Relaxed structures: amorphous Ge22As9Se62S7

A learned potential made each cell by melting and quenching, and DFT then relaxed it at 0 K.

A cell of the glass, with its volume free (As8Ge22S7Se61), relaxed in r2SCAN+rVV10:
98
Lattice="14.62 0 0 0 14.62 0 0 0 14.62" pbc="T T T"
Se 12.152 13.087 0.056
Se 9.491 10.793 0.157
Se 4.809 9.213 0.26
Se 3.768 5.446 0.486
Ge 6.051 2.655 0.796
Se 4.168 1.207 0.905
Se 0.683 6.609 0.911
Ge 12.111 2.076 1.001
Ge 8.338 8.984 1.146
Ge 5.345 13.796 1.227
Se 0.934 8.895 1.432
S 3.535 12.439 1.428
Se 6.217 9.639 2.12
Se 10.33 0.956 2.22
S 13.492 2.948 2.505
As 11.8 12.821 2.461
S 12.499 10.614 2.609
Se 9.629 7.988 2.84
Se 6.687 3.187 3.018
Se 2.695 8.975 2.964
Se 6.825 14.048 3.013
Se 9.099 11.841 3.547
Se 13.756 13.763 3.479
As 2.639 4.878 3.635
Ge 10.633 10.011 3.657
As 5.375 1.286 3.826
Ge 13.114 1.367 4.07
Se 4.491 6.319 4.239
Se 10.777 1.54 4.482
Se 4.192 12.888 4.834
Se 0.845 5.959 4.859
Ge 1.639 8.171 4.948
Se 7.49 10.791 4.952
Se 3.373 3.202 5.258
Se 1.896 12.591 5.296
Se 0.027 2.153 5.663
Se 14.307 9.264 5.686
As 5.25 4.634 5.828
Se 6.41 1.284 6.049
Se 11.022 9.579 5.954
Se 6.56 7.683 6.442
Se 3.034 8.952 6.736
Ge 9.12 10.777 6.71
Ge 4.852 14.232 6.729
Se 9.78 13.011 7.138
Ge 1.722 13.303 7.537
Se 13.982 13.507 7.637
Se 12.506 5.039 7.745
As 8.646 7.531 7.716
Se 2.994 0.673 7.791
As 14.03 1.282 7.84
Se 11.609 1.445 7.845
As 0.871 9.199 7.838
Se 4.159 5.089 7.945
Se 5.881 12.691 8.226
Se 1.021 6.881 8.503
Ge 5.594 6.863 8.467
Ge 8.005 13.639 8.566
Se 8.484 9.734 8.711
Se 8.227 1.371 8.875
S 12.255 8.579 9.036
Se 2.597 11.734 9.111
Ge 11.845 3.373 9.249
Ge 13.428 6.663 9.221
Se 7.637 6.305 9.539
Se 4.467 8.442 9.914
Se 2.076 3.281 10.091
Se 9.962 3.947 10.597
S 8.307 13.059 10.738
Se 13.426 2.94 10.978
Ge 8.675 0.642 11.099
Ge 2.501 13.058 11.113
Se 0.516 14.295 11.235
Ge 12.164 8.453 11.279
Se 10.93 11.551 11.4
Ge 2.086 1.555 11.531
Se 4.059 0.116 11.588
Se 13.279 6.387 11.588
Se 4.754 7.138 11.826
Se 7.144 10.183 11.777
S 10.134 7.987 12.094
Se 10.718 0.512 12.249
Se 7.041 1.889 12.246
Ge 11.354 2.809 12.168
Se 12.854 10.465 12.298
Ge 9.438 10.057 12.526
Se 2.763 11.037 12.465
Ge 6.359 8.402 13.072
As 1.951 5.963 13.57
Se 0.393 4.086 13.722
Se 1.763 2.233 13.87
Se 5.58 4.462 13.938
Se 6.286 12.797 13.916
Ge 4.298 11.56 14.156
Se 11.348 3.894 14.273
Se 7.934 1.596 14.439
S 7.808 7.311 14.354
Se 13.436 0.406 14.499

A cell of the glass, with its volume free (As10Ge22S7Se63), relaxed in r2SCAN+rVV10:
102
Lattice="14.4895 0 0 0 14.4895 0 0 0 14.4895" pbc="T T T"
Se 5.36 8.205 0.504
Ge 8 13.245 0.516
Se 9.946 5.69 0.611
Se 8.05 2.187 0.717
Se 13.191 9.191 0.723
Ge 13.83 11.399 1.419
Ge 2.423 13.119 1.401
Se 1.046 0.556 1.529
Se 7.61 11.125 1.496
Se 2.89 4.034 1.737
Ge 5.245 11.262 1.686
Se 5.188 4.513 1.913
Se 14.015 4.771 1.913
Se 2.066 7.825 2.077
Se 7.679 0.416 2.208
S 1.408 11.331 2.281
Se 4.553 13.454 2.337
S 8.732 5.954 2.444
As 4.402 7.775 2.696
Se 10.531 8.924 2.826
Ge 1.527 5.658 2.875
Se 12.277 12.055 3.139
Se 10.82 3.285 3.525
Se 4.483 10.023 3.558
Ge 13.173 3.769 3.908
As 10.16 6.851 3.988
Ge 5.303 3.606 4.099
Se 10.71 1.042 4.249
S 14.183 8.973 4.154
Ge 12.154 9.923 4.235
Se 3.69 1.882 4.505
Se 14.167 1.83 4.808
Se 7.413 2.883 4.871
Se 7.195 12.065 5.033
Se 8.205 7.616 5.175
Se 1.214 5.509 5.277
Se 13.332 5.536 5.483
Se 4.312 5.176 5.579
As 6.329 1.045 6.103
As 12.093 1.674 6.104
Se 9.304 12.105 6.054
As 0.578 9.176 6.216
Se 3.956 12.599 6.163
As 3.284 3.15 6.544
Se 5.539 8.906 6.547
S 0.309 11.426 6.502
Se 11.487 9.916 6.556
Ge 5.812 11.263 6.825
Se 12.395 13.946 6.956
Se 10.435 5.24 7.055
Ge 8.717 6.881 7.373
Se 13.115 8.439 7.425
Ge 2.135 12.055 7.593
Se 8.182 0.93 7.715
Se 5.107 2.205 7.818
Ge 8.476 13.107 8.077
Se 6.895 5.729 8.297
Se 3.279 6.583 8.333
Se 1.727 14.328 8.257
Ge 5.415 7.588 8.54
Ge 13.899 0.184 8.639
Se 14.124 2.583 8.828
Se 9.256 8.747 8.768
S 6.677 11.917 8.76
Se 11.291 5.438 9.262
Se 3.031 10.641 9.271
Se 0.527 5.769 9.709
Se 10.401 1.83 9.805
As 1.117 9.303 9.902
Ge 12.173 3.349 9.957
Se 9.763 12.467 9.963
As 2.365 7.148 10.487
Se 13.329 13.51 10.624
Se 3.568 2.322 10.709
Se 5.653 8.58 10.652
As 5.35 3.978 10.794
Ge 8.038 8.323 10.785
Ge 11.045 14.266 10.831
Se 7.216 2.696 11.662
Ge 13.802 6.044 11.721
S 12.695 7.993 11.678
Se 8.764 6.356 11.858
Se 1.197 10.27 12.127
Se 0.313 1.388 12.184
Se 12.376 4.201 12.183
Se 8.193 10.108 12.373
Se 4.488 5.125 12.758
Ge 3.328 3.073 12.927
Se 10.422 0.515 13.01
Se 6.671 13.682 13.112
Ge 14.256 8.701 13.15
Se 1.044 3.178 13.524
Se 0.804 6.555 13.491
Se 2.716 13 13.532
Ge 6.438 1.521 13.554
Se 10.076 9.398 13.571
Ge 0.684 14.202 13.83
Se 13.409 12.616 13.917
As 8.682 7.451 14.023
S 4.349 1.679 14.344
Se 4.234 10.145 14.311
Se 10.324 13.184 14.486

A cell of the glass, with its volume free (As8Ge22S7Se61), relaxed in r2SCAN+rVV10:
98
Lattice="14.4677 0 0 0 14.4677 0 0 0 14.4677" pbc="T T T"
Se 0.436 2.321 0.023
Se 0.955 10.532 0.166
Se 3.93 2.205 0.289
Ge 0.604 12.879 0.267
Se 12.822 13.49 0.605
Ge 13.648 7.023 0.999
Se 9.088 6.193 1.292
Se 5.039 10.338 1.346
Se 9.345 10.254 1.495
Se 13.257 4.774 1.562
As 5.71 8.132 1.901
Ge 0.846 1.301 2.134
Ge 7.326 1.415 2.107
Se 1.832 13.619 2.131
Ge 8.199 8.251 2.153
S 9.24 0.536 2.839
Se 5.57 14.44 2.827
Se 2.51 6.576 2.927
Se 6.604 3.501 2.984
Se 13.754 8.333 2.977
Se 13.181 1.336 3.186
Ge 8.536 4.858 3.15
Se 10.44 3.537 3.595
Ge 12.213 5.147 3.639
Se 10.21 10.953 3.57
Se 2.081 2.539 3.751
Se 11.727 7.487 3.841
S 2.187 10.32 3.772
As 4.392 5.855 4.352
Se 8.616 8.257 4.528
Ge 2.437 8.24 4.568
Se 8.4 11.847 4.784
Ge 8.496 14.244 4.811
Ge 14.448 2.43 4.873
Se 7.678 6.147 4.987
Se 6.197 0.336 5.067
Se 2.895 13.267 5.401
Se 13.518 4.503 5.535
Se 4.626 7.986 5.46
Se 13.889 11.804 5.52
As 1.697 11.214 5.805
S 0.874 7.787 6.098
Se 3.3 4.706 6.185
Se 8.911 2.984 6.378
Se 9.741 0.767 6.607
Se 14.345 1.201 6.906
Ge 1.947 0.06 7.148
Se 11.955 9.28 7.057
Ge 1.976 6.278 7.36
Se 3.625 1.701 7.568
Se 7.992 9.451 7.796
As 13.2 11.241 7.792
Se 4.21 10.645 7.93
As 7.695 11.857 7.946
Se 7.647 3.402 8.322
Se 10.992 5.272 8.354
Se 0.548 4.757 8.493
Ge 10.194 9.927 8.491
Se 10.007 12.291 8.542
Se 5.057 0.206 8.7
Se 11.651 3.097 8.947
Se 0.41 9.874 8.9
S 1.358 13.357 8.967
As 8.78 5.401 9.214
Ge 2.289 11.31 9.202
Se 2.94 7.205 9.315
Ge 5.192 10.556 10.106
Se 6.916 12.176 10.242
As 1.394 5.764 10.527
Se 10.923 8.865 10.476
Se 9.036 0.781 10.573
Se 13.745 6.937 10.641
Se 6.017 8.371 10.622
Ge 4.578 1.18 10.805
Ge 10.362 2.741 10.94
Se 2.336 1.999 11.024
Se 3.271 11.054 11.366
Se 12.139 12.721 11.433
Se 5.958 3.018 11.466
Se 9.229 4.736 11.478
Se 9.628 10.024 12.058
Ge 10.571 14.364 12.139
Se 0.108 10.381 12.404
Se 5.243 14.085 12.469
Se 11.664 1.934 12.745
Ge 13.992 8.07 12.682
Ge 6.451 8.656 12.916
S 1.636 13.65 12.904
Se 8.769 8.173 13.231
Ge 2.21 1.305 13.306
Ge 5.825 1.697 13.43
As 11.734 11.824 13.654
Se 6.131 10.864 13.777
Se 9.64 13.088 13.899
S 12.186 7.883 13.995
Se 1.142 7.08 14.123
Se 5.361 7.059 14.267
S 7.818 1.65 14.41

A cell of the glass, with its volume free (As10Ge22S7Se63), relaxed in r2SCAN+rVV10:
102
Lattice="14.6435 0 0 0 14.6435 0 0 0 14.6435" pbc="T T T"
As 12.012 14.082 0.092
As 14.522 11.643 0.208
Se 6.3 13.567 0.199
Se 5.403 10.043 0.284
As 1.709 3.443 0.534
Se 12.044 1.772 0.627
S 7.102 6.517 0.683
As 2.099 9.234 0.81
As 11.357 10.818 1.22
Se 14.312 4.367 1.345
Se 8.937 11.095 1.253
Se 1.981 11.605 1.315
Se 14.466 8.509 1.352
Se 10.458 7.786 1.767
Ge 13.785 2.163 2.24
Se 12.033 12.945 2.202
Se 10.334 4.508 2.463
Se 1.089 1.087 2.554
Se 5.442 1.381 2.789
Se 2.819 8.57 3.06
As 8.611 8.245 3.25
Se 3.046 4.986 3.35
Se 5.43 12.521 3.39
Se 3.933 14.303 3.374
Se 9.331 0.643 3.467
Se 8.888 10.668 3.538
Ge 10.629 2.564 3.823
Se 6.993 4.738 3.862
S 12.727 2.044 4.255
Ge 7.141 0.852 4.422
Ge 10.92 5.661 4.449
Se 13.257 5.934 4.389
Se 2.709 10.429 4.464
Ge 4.849 5.208 4.853
Se 0.459 9.854 5.172
Se 6.739 13.264 5.207
Se 9.777 7.539 5.282
As 1.871 4.376 5.402
Se 4.905 7.525 5.468
Se 10.268 3.818 5.986
Ge 7.837 4.142 5.972
Se 14.266 11.772 6.185
Se 1.572 6.581 6.419
Se 7.083 1.968 6.536
Se 3.956 3.762 6.504
Ge 13.899 6.231 6.655
S 7.669 9.49 6.698
Se 2.745 14.586 6.793
Se 3.26 12.284 7.005
Ge 6.48 7.631 7.208
S 13.829 0.545 7.429
Se 12.723 8.138 7.433
Se 13.462 4.193 7.83
Se 7.416 5.52 7.867
Ge 1.179 11.612 7.988
Se 8.116 13.475 8.14
Ge 1.128 0.254 8.533
Se 10.502 1.441 8.468
Ge 7.189 10.213 8.782
Se 1.572 9.471 8.925
Se 6.203 12.367 8.928
Se 11.847 12.52 8.916
Ge 12.411 0.179 9.108
Ge 14.07 8.543 9.348
Se 5.763 8.412 9.361
Se 1.695 2.236 9.684
Se 7.163 2.089 9.836
Ge 9.656 12.616 9.75
Se 10.879 5.965 9.882
Se 0.947 12.986 9.89
Ge 13.151 5.225 9.962
Se 9.162 10.325 10.09
S 0.168 6.7 10.305
Ge 9.307 1.389 10.514
S 12.467 9.411 10.641
Se 13.192 0.357 11.346
Ge 0.124 2.157 11.485
Se 7.605 5.467 11.542
Ge 9.863 4.82 11.697
Se 9.427 13.962 11.703
Ge 6.676 3.296 11.828
Se 4.338 3.598 11.827
Se 4.903 14.384 11.809
S 10.293 2.655 12.048
Se 13.583 4.126 12.005
Se 4.623 7.226 12.538
As 6.329 12.613 12.617
Ge 13.255 9.648 12.722
Se 0.679 10.735 12.706
Se 4.569 10.893 12.917
Se 8.47 8.689 12.954
Se 1.487 1.783 13.371
Se 11.46 11.119 13.438
Se 7.318 2.066 13.726
As 4.374 5.148 13.732
Se 10.702 5.462 13.818
As 5.181 0.871 13.943
Se 2.041 5.539 13.899
Ge 6.347 8.099 13.903
Se 13.511 7.653 14.021
Se 14.388 13.94 14.298
Ge 9.144 7.073 14.543

A cell of the glass, with its volume free (As8Ge22S7Se61), relaxed in r2SCAN+rVV10:
98
Lattice="14.2946 0 0 0 14.2946 0 0 0 14.2946" pbc="T T T"
S 13.105 8.616 0.342
Ge 11.257 12.745 0.286
Se 4.939 4.241 0.546
As 13.849 4.241 0.583
Se 6.914 7.578 0.613
Se 8.309 5.651 0.817
Se 4.487 12.746 0.904
Se 9.479 14.1 1.072
Ge 11.544 9.899 1.28
Ge 10.906 1.642 1.395
S 1.461 4.904 1.669
Se 13.167 0.998 1.856
Se 12.249 5.444 1.917
Se 7.221 10.922 1.892
Se 12.535 11.884 2.081
Ge 2.143 9.884 2.224
S 4.149 8.839 2.427
Se 10.395 8.453 2.835
Se 3.504 2.033 2.948
Se 10.073 2.947 3.206
Se 0.333 8.897 3.376
Se 2.157 11.916 3.424
Se 6.838 0.255 3.539
Ge 8.503 9.714 3.494
Ge 7.123 12.249 3.856
As 4.423 0.087 4.05
Se 6.898 3.996 4.077
Ge 4.997 9.276 4.456
Se 7.087 8.127 4.626
As 10.427 1.081 4.73
S 8.991 11.486 4.828
Ge 3.564 2.996 5.109
Se 4.985 4.937 5.094
As 1.028 10.553 5.064
Se 5.235 11.541 5.233
Se 13.636 12.276 5.193
Se 12.572 1.947 5.452
Se 9.775 5.612 5.702
Se 1.48 3.776 5.897
Se 3.417 8.285 5.972
Ge 8.144 3.804 6.118
Se 4.425 1.123 6.263
Se 9.022 1.663 6.582
S 11.701 9.671 6.777
Ge 12.984 11.518 7.275
Ge 12.767 0.874 7.569
Se 0.381 7.632 7.585
Se 2.424 11.839 7.744
S 0.668 0.501 7.767
Se 10.888 5.978 7.794
Se 6.607 4.057 7.904
Ge 3.671 9.736 7.863
Ge 1.291 2.63 8.01
Ge 12.365 7.976 8.042
Se 6.044 10.189 7.954
Se 11.452 13.214 7.973
Se 8.629 7.414 8.645
Se 6.666 13.97 8.677
Se 0.463 11.315 8.927
Se 2.452 5.432 8.989
Se 13.868 3.888 9.065
Se 3.321 2.281 9.233
Se 9.396 11.016 9.309
Se 12.213 2.225 9.454
Se 8.406 3.971 9.464
Se 6.518 8.548 9.668
As 1.261 7.335 9.83
Se 3.108 8.884 10.001
Ge 8.284 12.959 10.12
Se 12.107 8.212 10.385
Se 6.037 0.89 10.584
Ge 9.888 7.342 10.658
Se 9.811 0.37 10.783
As 3.419 4.127 10.792
Ge 8.104 2.017 10.861
Ge 7.976 10.039 10.949
Se 3.214 12.307 11.547
Se 10.326 5.208 11.612
Se 6.432 5.808 11.612
Se 7.069 11.95 11.925
S 8.882 8.47 12.266
Se 1.725 3.456 12.429
Se 2.394 14.19 12.675
Ge 8.259 4.95 12.832
Se 12.677 13.464 12.836
Se 13.649 5.771 13.004
Se 5.403 9.491 13.078
Se 7.937 2.639 13.154
Se 3.139 6.961 13.247
Ge 3.805 11.082 13.528
Se 11.37 2.589 13.563
As 13.429 1.27 13.736
Ge 5.349 6.296 13.685
Se 10.188 10.801 13.836
Se 4.308 0.42 13.891
Ge 2.742 4.79 14.163
As 11.837 6.804 14.235
Se 1.69 10.242 14.243

A cell of the glass, with its volume free (As10Ge22S7Se63), relaxed in r2SCAN+rVV10:
102
Lattice="14.4357 0 0 0 14.4357 0 0 0 14.4357" pbc="T T T"
S 9.388 8.938 0.017
Ge 11.307 10.083 0.043
As 7.658 1.733 0.127
Se 10.808 5.669 0.112
Se 0.35 11.81 0.055
Ge 11.211 3.321 0.153
As 2.065 2.837 0.669
Se 1.609 8.346 0.851
Se 12.612 0.075 1.09
Se 4.336 2.273 1.311
Se 12.811 5.951 1.319
Se 8.219 14.15 1.277
Ge 5.694 4.2 1.352
As 0.573 0.112 1.776
Se 7.703 3.101 2.137
Ge 9.168 9.007 2.244
Se 11.975 10.708 2.231
Se 4.576 6.111 2.312
S 11.198 2.765 2.357
S 0.879 2.219 2.54
Se 4.593 10.212 2.483
Se 8.504 11.242 2.736
Se 7.403 7.527 2.758
Ge 11.866 4.755 3.127
Se 11.28 8.649 3.247
Se 2.637 5.218 3.287
Se 1.023 10.996 3.679
Ge 6.518 10.582 3.803
Se 0.712 8.707 4.175
Se 10.171 5.98 4.264
Ge 3.291 10.951 4.332
S 4.055 13.026 4.746
Se 13.404 4.632 4.914
Se 7.074 8.499 4.879
As 13.122 14.368 4.865
Se 6.138 12.463 5.253
S 3.372 1.976 5.398
Se 1.042 14.009 5.396
Se 8.729 1.575 5.542
Se 10.25 12.859 5.525
Se 2.821 5.76 5.554
Se 12.491 12.176 5.673
Se 6.308 4.2 5.788
As 11.783 5.979 6.141
Se 3.861 9.48 6.125
S 0.015 8.83 6.27
Ge 4.046 3.89 6.369
As 1.555 1.56 6.601
Ge 10.307 0.4 6.884
Se 12.559 1.168 6.864
Se 10.794 9.631 6.909
Ge 7.304 2.523 7.176
Se 10.76 4.197 7.363
Ge 1.903 9.376 7.429
Se 5.893 0.655 7.746
Se 14.352 5.316 8.068
Se 8.202 7.064 8.115
Se 7.331 10.889 8.155
As 3.552 12.556 8.379
Se 1.411 11.451 8.506
Ge 9.678 10.842 8.623
Se 2.325 0.285 8.727
Se 3.631 3.862 8.711
As 11.274 8.102 8.756
Ge 9.361 5.175 9.033
Se 2.635 7.699 8.975
Se 9.581 0.161 9.133
Ge 4.325 1.661 9.185
Se 13.517 9.125 9.245
Se 8.016 3.17 9.314
Ge 0.364 7.17 9.533
Se 10.884 12.693 9.508
Ge 13.955 4.234 10.133
Se 6.478 9.844 10.062
Se 12.078 2.799 10.22
Se 5.822 6.167 10.338
S 10.17 9.375 10.274
As 7.752 7.69 10.41
Se 3.827 12.34 10.78
Se 1.152 2.687 10.948
Se 10.134 5.801 11.071
Se 4.765 1.709 11.496
Se 14.173 6.129 11.561
Se 13.483 13.961 11.581
Se 1.71 9.335 11.82
Ge 13.531 1.855 11.854
Se 7.707 13.578 11.897
Ge 5.351 13.841 11.851
Ge 5.323 6.266 12.606
Se 3.038 5.651 12.784
Se 12.682 8.634 13.216
Se 10.879 12.012 13.197
Se 9.728 2.091 13.27
Ge 2.916 7.958 13.339
Se 5.207 8.525 13.427
Ge 0.322 9.594 13.708
Ge 12.922 13.072 13.704
Se 13.477 3.208 13.791
Se 6.871 5.019 13.874
As 7.34 12.561 14.104
Se 4.968 13.185 14.082
Se 1.77 0.614 14.168
